Relaxed point defects in Y3Mg (P63/mmc)

Each is one defect in a periodic cell, named by the atoms that it adds and removes. Nearby atoms may have rearranged, and its site needn't be the most stable one. Unless it was free, the lattice is the bulk crystal's, which may come from another functional.

One Y vacancy (Mg12Y35, net moment 0.9 μB), relaxed in r2SCAN:
47
Lattice="0 0 -11.3707 0 -12.2144 0 -10.5779 6.1072 0" pbc="T T T"
Y -1.782 -11.092 -9.949
Y -3.585 -8.09 -9.949
Mg -0.138 -8.11 -9.949
Mg -7.052 -8.018 -9.949
Y -1.744 -4.985 -9.949
Y -8.778 -4.808 -9.949
Y -5.326 -4.808 -9.949
Mg -3.387 -2.003 -9.949
Y -8.818 1.117 -9.949
Y -5.286 1.117 -9.949
Y -10.519 4.124 -9.949
Y -8.78 -7.1 -7.152
Y -5.324 -7.1 -7.152
Y -8.787 -1.121 -7.234
Y -5.317 -1.121 -7.234
Y -1.687 -7.125 -7.135
Y -1.839 -1.018 -7.135
Mg -10.548 2.043 -7.115
Mg -3.556 2.043 -7.115
Y -7.052 2.097 -7.075
Y -0.05 -10.14 -7.031
Mg -7.052 -4.125 -7.023
Y -3.476 -4.033 -7.031
Y -3.521 -8.207 -4.264
Y -8.776 -5.113 -4.264
Y -5.328 -5.113 -4.264
Y -1.7 -5.1 -4.264
Y -7.052 -2.091 -4.264
Y -0.005 -2.099 -4.264
Mg -10.559 -2.034 -4.264
Mg -3.545 -2.034 -4.264
Y -8.859 0.973 -4.264
Y -5.244 0.973 -4.264
Y -1.826 1.008 -4.264
Mg -7.052 4.063 -4.264
Y -0.05 -10.14 -1.497
Mg -7.052 -4.125 -1.505
Y -3.476 -4.033 -1.497
Y -7.052 2.097 -1.453
Y -8.78 -7.1 -1.376
Y -5.324 -7.1 -1.376
Y -1.687 -7.125 -1.393
Y -1.839 -1.018 -1.393
Mg -10.548 2.043 -1.413
Mg -3.556 2.043 -1.413
Y -8.787 -1.121 -1.294
Y -5.317 -1.121 -1.294
